Relaxed structures: TlGeF2Br

One point defect at a time was put into TlGeF2Br: Br vacancy; Tl vacancy; Tl interstitial. The perfect cell has 30 atoms. Its lattice was held, and the atoms relaxed.

TlGeF2Br (P-1), relaxed in r2SCAN+rVV10:
{"group": "P-1", "cell": {"a": 5.792, "b": 6.045, "c": 7.094, "alpha": 90.0, "beta": 110.98, "gamma": 90.0}, "sites": [["Br", "2i", 0.0608, 0.2499, 0.8457], ["F", "2i", 0.4856, 0.5352, 0.2902], ["F", "2i", 0.4856, 0.9648, 0.2902], ["Ge", "2i", 0.3681, 0.75, 0.096], ["Tl", "2i", 0.1716, 0.2501, 0.3758]]}

TlGeF2Br (P-1), relaxed in rVV10:
{"group": "P-1", "cell": {"a": 5.785, "b": 6.044, "c": 7.384, "alpha": 90.0, "beta": 112.19, "gamma": 90.0}, "sites": [["Br", "2i", 0.0801, 0.2498, 0.8532], ["F", "2i", 0.4985, 0.4731, 0.7023], ["F", "2i", 0.4985, 0.0269, 0.7023], ["Ge", "2i", 0.4008, 0.75, 0.1051], ["Tl", "2i", 0.1643, 0.2501, 0.3653]]}

A neutral Br vacancy in TlGeF2Br (P-1), 30-atom cell, spin-polarized, relaxed in r2SCAN+rVV10:
29
Lattice="-5.7742 -6.0446 0.451 3.0482 -6.0446 6.4059 -2.7259 6.0446 6.8569" pbc="T T T"
Ge -2.173 -1.443 0.826
F -1.923 -2.783 2.062
F -1.933 -0.203 2.16
Tl -5.649 -4.556 2.837
Tl -2.867 -7.491 4.488
Tl -2.85 -1.588 4.468
F -0.791 -5.846 4.76
F -0.798 -3.231 4.753
F -0.637 0.169 4.768
F -6.389 -3.266 5.201
Br -3.378 1.484 5.798
Br -3.452 -10.548 5.863
Ge -1.323 -4.542 5.99
Ge -0.803 1.484 6.039
Ge 0.87 -1.611 7.226
Ge -4.876 -1.493 7.701
Br -1.711 -7.549 7.794
Br -1.708 -1.511 7.799
Br -7.466 -1.519 8.199
F 1.114 -2.867 8.538
F -4.633 -6.318 8.913
F -4.655 -2.769 8.999
F -4.669 -0.174 8.951
Tl -2.579 -4.536 9.283
Tl -2.588 1.536 9.378
Tl 0.232 -1.491 10.869
F -3.444 -5.793 11.589
F -3.464 -3.184 11.608
Ge -3.596 -4.495 12.892

A neutral Br vacancy in TlGeF2Br (P-1), 30-atom cell, spin-polarized, relaxed in rVV10 (doubtful: this method may have relaxed the cell to another structure than the given one):
29
Lattice="-5.7746 -6.0443 0.3423 3.1888 -6.0443 6.6596 -2.5858 6.0443 7.0019" pbc="T T T"
Ge -2.106 -1.43 0.83
F -1.963 -2.849 2.076
F -1.939 -0.182 2.245
Tl -5.585 -4.563 2.824
Tl -2.809 -7.513 4.528
Tl -2.804 -1.586 4.521
F -0.718 -5.873 4.873
F -0.698 -3.176 4.871
F -0.362 0.13 4.92
F -6.118 -3.212 5.248
Br 2.385 -4.519 5.641
Br -3.251 1.482 5.871
Ge -1.173 -4.525 6.168
Ge -0.597 1.485 6.212
Ge 1.068 -1.659 7.466
Ge -4.671 -1.466 7.835
Br -1.628 -7.54 7.947
Br -1.628 -1.515 7.98
Br -7.381 -1.522 8.262
F 1.253 -2.905 8.875
F -4.528 -6.261 9.029
F -4.559 -0.118 9.145
F -4.543 -2.817 9.151
Tl -2.397 -4.537 9.504
Tl -2.403 1.539 9.612
Tl 0.503 -1.495 11.177
F -3.137 -5.84 11.84
F -3.179 -3.135 11.844
Ge -3.31 -4.485 13.167

A neutral Tl vacancy in TlGeF2Br (P-1), 30-atom cell, spin-polarized, relaxed in r2SCAN+rVV10:
29
Lattice="-5.7742 -6.0446 0.451 3.0482 -6.0446 6.4059 -2.7259 6.0446 6.8569" pbc="T T T"
Ge -1.757 -1.547 0.747
F -1.869 -2.885 2.023
F -2.087 -0.299 2.004
Tl -2.934 -1.626 4.221
Tl -2.954 -7.438 4.412
F -0.65 0.114 4.423
F -0.827 -3.274 4.797
F -0.79 -5.841 4.858
F -6.438 -3.175 4.949
Br 2.08 -4.504 5.436
Ge -0.629 1.459 5.551
Br -3.176 1.458 5.884
Ge -0.592 -4.527 6.103
Br -3.868 -4.51 6.181
Ge -4.572 -7.569 7.705
Ge -4.577 -1.471 7.71
Br -1.993 -7.584 7.906
Br -1.96 -1.552 7.863
Br -7.678 -1.425 8.366
F 0.966 -2.792 8.518
F -4.696 -6.239 9.004
F -4.697 -2.751 9.031
F -4.616 -0.146 8.985
Tl -2.505 1.524 9.291
Tl -2.636 -4.535 9.442
Tl 0.178 -1.513 10.754
F -3.565 -5.779 11.802
F -3.597 -3.22 11.784
Ge -3.728 -4.487 13.099

A neutral Tl vacancy in TlGeF2Br (P-1), 30-atom cell, spin-polarized, relaxed in rVV10 (doubtful):
29
Lattice="-5.7746 -6.0443 0.3423 3.1888 -6.0443 6.6596 -2.5858 6.0443 7.0019" pbc="T T T"
Ge -1.859 -1.394 0.915
F -1.807 -2.786 2.18
F -2.026 -0.119 2.219
Tl -2.867 -1.524 4.444
Tl -2.928 -7.481 4.46
F -0.706 -5.882 4.791
F -0.713 -3.207 4.8
F -0.666 0.099 4.752
F -6.419 -3.174 5.141
Br 2.145 -4.517 5.803
Ge -0.609 1.459 5.986
Ge -0.656 -4.549 6.103
Br -3.605 1.509 6.216
Br -3.576 -4.551 6.261
Br -1.598 -7.607 7.797
Br -1.603 -1.523 7.803
Ge -4.428 -7.652 7.939
Ge -4.487 -1.525 7.879
Br -7.346 -1.422 8.191
F 1.213 -2.891 8.896
F -4.428 -6.264 9.214
F -4.492 -2.866 9.191
F -4.416 -0.189 9.19
Tl -2.293 1.534 9.457
Tl -2.321 -4.549 9.555
Tl 0.412 -1.573 11.173
F -3.322 -3.169 11.832
F -3.305 -5.839 11.869
Ge -3.311 -4.479 13.178
